Relaxed structures: F-43m AlSb(110) on Cmce Ba5Sb4(201)

4 cells of AlSb(110) on 1 of Ba5Sb4(201), with [1-10] along [010]; the film is strained by +4.0% and +3.3% in the plane and −2.0% along its normal. The learned potential PET-MAD placed the film on the substrate, for up to three pairs of terminations. DFT then relaxed up to 6 Å on each side of the interface, with the rest of the substrate held and the rest of the film rigid, and the same atoms of each slab alone.

The interface (44 Al, 35 Ba and 72 Sb atoms), relaxed in r2SCAN+rVV10:
151
Lattice="9.0642 0 0 -4.5321 12.7378 0 0 0 57.6" pbc="T T F"
Ba 2.633 9.724 6.84
Sb 3.376 5.767 7.041
Sb 0.315 12.526 6.952
Ba 2.077 1.709 7.4
Ba 0.069 5.9 7.692
Ba -1.652 9.95 7.908
Ba 5.981 3.023 8.272
Sb 5.758 6.663 8.366
Sb 4.684 11.755 8.37
Sb -0.021 3.378 9.923
Sb 1.016 8.467 9.928
Ba 1.606 12.134 10.073
Ba 2.968 5.243 10.515
Ba 4.581 9.145 10.735
Ba 1.557 0.425 11.124
Sb 4.517 2.219 11.319
Ba -1.54 6.299 11.546
Sb -0.974 9.924 11.507
Ba 7.524 2.616 13.122
Sb 3.509 11.718 13.206
Sb 4.532 6.725 13.272
Ba 1.54 8.46 13.659
Ba 0 12.454 13.926
Ba 2.992 3.711 14.193
Sb 1.024 0.453 14.646
Sb 0 5.446 14.58
Ba -2.992 9.554 14.73
Ba 6.073 5.872 16.305
Sb 5.556 2.236 16.39
Sb 0 9.981 16.455
Ba 2.992 11.715 16.843
Ba 0 2.972 17.11
Ba 1.54 6.967 17.376
Sb 3.509 3.708 17.829
Sb 4.532 8.701 17.764
Ba 2.992 0.072 17.914
Ba -1.54 9.127 19.489
Sb 0 0.498 19.639
Sb -1.024 5.491 19.573
Ba 6.072 2.232 20.026
Ba 4.532 6.227 20.293
Ba 2.992 10.222 20.56
Sb 0 11.956 20.947
Sb 1.023 6.963 21.013
Ba 1.54 3.327 21.097
Sb 4.554 3.743 22.729
Sb 5.619 8.771 22.73
Ba -2.956 12.406 22.661
Ba -1.625 5.47 23.474
Ba 0.088 9.486 23.463
Ba 6.244 0.733 23.564
Ba 3.072 6.631 24.166
Sb 3.591 10.279 24.189
Sb 0.092 2.528 24.337
Sb -1.116 11.983 25.62
Ba 3.234 2.861 25.796
Sb 0.328 7.052 26.191
Ba -3.016 8.782 26.337
Ba 0.156 0.033 26.73
Sb 5.094 5.544 26.728
Sb 5.666 0.548 26.878
Ba -1.002 4.144 27.26
Ba 0.887 10.069 27.716
Al 0.84 6.96 28.951
Sb 2.736 1.936 29.247
Al 5.332 6.571 29.154
Sb 3.28 8.314 29.176
Sb -1.541 8.257 29.384
Al 5.064 0.581 29.468
Sb 7.517 1.718 29.566
Al 0.719 0.692 30.352
Sb 0.751 5.175 31.172
Al 2.939 3.56 31.369
Sb 5.257 5.022 31.352
Al 2.934 9.755 31.378
Sb 0.677 11.365 31.363
Al 7.575 3.604 31.458
Al -1.514 9.748 31.52
Sb -3.814 11.179 31.568
Al 5.249 0.319 33.508
Sb 2.984 1.893 33.511
Sb 7.521 1.894 33.55
Al 0.709 6.652 33.478
Al 5.223 6.657 33.506
Al 0.719 0.333 33.573
Sb -1.552 8.157 33.633
Sb 2.949 8.203 33.56
Al 2.976 3.497 35.676
Al 7.508 3.497 35.676
Sb 0.709 5.044 35.677
Sb 5.241 5.044 35.677
Al -1.556 9.866 35.676
Al 2.976 9.866 35.676
Sb -3.823 11.413 35.677
Sb 0.709 11.413 35.677
Al 0.71 0.313 37.813
Al 5.242 0.313 37.813
Sb 2.975 1.86 37.814
Sb 7.507 1.86 37.814
Al 0.71 6.682 37.813
Al 5.242 6.682 37.813
Sb -1.557 8.229 37.814
Sb 2.975 8.229 37.814
Al 2.976 3.497 39.95
Al 7.508 3.497 39.95
Sb 0.709 5.044 39.95
Sb 5.241 5.044 39.95
Al -1.556 9.866 39.95
Al 2.976 9.866 39.95
Sb -3.823 11.413 39.95
Sb 0.709 11.413 39.95
Al 0.71 0.313 42.087
Al 5.242 0.313 42.087
Sb 2.975 1.86 42.087
Sb 7.507 1.86 42.087
Al 0.71 6.682 42.087
Al 5.242 6.682 42.087
Sb -1.557 8.229 42.087
Sb 2.975 8.229 42.087
Al 2.976 3.497 44.224
Al 7.508 3.497 44.224
Sb 0.709 5.044 44.224
Sb 5.241 5.044 44.224
Al -1.556 9.866 44.224
Al 2.976 9.866 44.224
Sb -3.823 11.413 44.224
Sb 0.709 11.413 44.224
Al 0.714 0.318 46.358
Al 5.247 0.318 46.358
Sb 2.98 1.873 46.366
Sb 7.512 1.873 46.366
Al 0.715 6.687 46.358
Al 5.247 6.687 46.358
Sb -1.552 8.242 46.366
Sb 2.98 8.242 46.366
Sb 0.714 4.99 48.481
Sb 5.246 4.99 48.481
Sb -3.818 11.358 48.481
Sb 0.714 11.358 48.481
Al 2.982 3.459 48.563
Al 7.514 3.459 48.563
Al -1.55 9.828 48.563
Al 2.982 9.828 48.563
Al 0.709 0.748 50.056
Al 5.241 0.748 50.056
Al 0.709 7.117 50.056
Al 5.241 7.117 50.056
Sb 2.974 1.984 50.804
Sb 7.506 1.984 50.804
Sb -1.559 8.353 50.804
Sb 2.974 8.353 50.804

The strained slab of F-43m AlSb(110) alone (44 Al and 44 Sb atoms), relaxed in r2SCAN+rVV10:
88
Lattice="9.0642 0 0 -4.5321 12.7378 0 0 0 35.84" pbc="T T F"
Sb 2.975 1.993 7.07
Sb 7.507 1.993 7.07
Sb -1.559 8.361 7.071
Sb 2.977 8.361 7.071
Al 0.706 0.763 7.829
Al 5.238 0.763 7.828
Al 0.706 7.133 7.83
Al 5.238 7.13 7.825
Al 2.976 3.463 9.309
Al 7.508 3.463 9.309
Al -1.556 9.832 9.309
Al 2.976 9.832 9.309
Sb 0.711 4.996 9.393
Sb 5.243 4.997 9.391
Sb -3.822 11.365 9.392
Sb 0.711 11.366 9.392
Al 0.707 0.32 11.511
Al 5.239 0.321 11.512
Sb 2.975 1.873 11.503
Sb 7.508 1.873 11.503
Al 0.707 6.69 11.512
Al 5.239 6.689 11.511
Sb -1.557 8.241 11.504
Sb 2.976 8.241 11.504
Al 2.974 3.495 13.643
Al 7.506 3.495 13.643
Sb 0.706 5.042 13.643
Sb 5.238 5.042 13.643
Al -1.559 9.864 13.643
Al 2.974 9.864 13.643
Sb -3.826 11.411 13.643
Sb 0.706 11.411 13.643
Al 0.708 0.31 15.779
Al 5.24 0.31 15.779
Sb 2.972 1.857 15.78
Sb 7.504 1.857 15.78
Al 0.708 6.679 15.779
Al 5.24 6.679 15.779
Sb -1.56 8.226 15.78
Sb 2.972 8.226 15.78
Al 2.974 3.495 17.916
Al 7.506 3.495 17.916
Sb 0.706 5.042 17.917
Sb 5.238 5.042 17.917
Al -1.559 9.864 17.916
Al 2.974 9.864 17.916
Sb -3.826 11.411 17.917
Sb 0.706 11.411 17.917
Al 0.708 0.31 20.053
Al 5.24 0.31 20.053
Sb 2.972 1.857 20.053
Sb 7.504 1.857 20.053
Al 0.708 6.679 20.053
Al 5.24 6.679 20.053
Sb -1.56 8.226 20.053
Sb 2.972 8.226 20.053
Al 2.974 3.495 22.19
Al 7.506 3.495 22.19
Sb 0.706 5.042 22.19
Sb 5.238 5.042 22.19
Al -1.559 9.864 22.19
Al 2.974 9.864 22.19
Sb -3.826 11.411 22.19
Sb 0.706 11.411 22.19
Al 0.712 0.315 24.325
Al 5.244 0.315 24.325
Sb 2.978 1.87 24.332
Sb 7.51 1.87 24.332
Al 0.712 6.684 24.325
Al 5.244 6.684 24.325
Sb -1.554 8.239 24.332
Sb 2.978 8.239 24.332
Sb 0.711 4.987 26.447
Sb 5.243 4.987 26.447
Sb -3.821 11.356 26.447
Sb 0.711 11.356 26.447
Al 2.98 3.457 26.529
Al 7.512 3.457 26.529
Al -1.552 9.825 26.529
Al 2.98 9.825 26.529
Al 0.706 0.746 28.022
Al 5.238 0.746 28.022
Al 0.706 7.115 28.022
Al 5.238 7.115 28.022
Sb 2.971 1.982 28.77
Sb 7.503 1.982 28.77
Sb -1.561 8.351 28.77
Sb 2.971 8.351 28.77
